Relaxed structures from a DFT study of perovskite BaSnO3; (111) film at +2% biaxial strain

They can include metastable forms, forms that only their symmetry keeps from distorting, and reference structures, such as a clean host or a free molecule. Many lattices were held, and may come from another functional. Learned potentials proposed many of the starting structures, and made any amorphous part.

A crystal, started in the perovskite structure (BaSnO3), relaxed in PBEsol while clamped as a (111) film:
{"group": "R-3m", "cell": {"a": 5.947, "c": 7.055}, "sites": [["Ba", "3b", 0, 0, 0.5], ["O", "9d", 0, 0.5, 0.5], ["Sn", "3a", 0, 0, 0]]}

A crystal, started in the perovskite structure (BaSnO3), relaxed in PBEsol while clamped as a (111) film:
{"group": "C2/c", "cell": {"a": 10.003, "b": 5.947, "c": 5.818, "beta": 123.76}, "sites": [["Ba", "4e", 0, 0.25, 0.75], ["O", "4e", 0, 0.2765, 0.25], ["O", "8f", 0.2367, 0.0131, 0.2236], ["Sn", "4d", 0.25, 0.25, 0.5]]}

A crystal, started in the perovskite structure (BaSnO3), relaxed in r2SCAN+rVV10 while clamped as a (111) film:
{"group": "R-3m", "cell": {"a": 5.944, "c": 7.057}, "sites": [["Ba", "3b", 0, 0, 0.5], ["O", "9d", 0, 0.5, 0.5], ["Sn", "3a", 0, 0, 0]]}

A crystal, started in the perovskite structure (BaSnO3), relaxed in LDA while clamped as a (111) film:
{"group": "C2/c", "cell": {"a": 9.908, "b": 5.893, "c": 5.764, "beta": 123.74}, "sites": [["Ba", "4e", 0, 0.25, 0.75], ["O", "4e", 0, 0.2741, 0.25], ["O", "8f", 0.2379, 0.0118, 0.2261], ["Sn", "4d", 0.25, 0.25, 0.5]]}
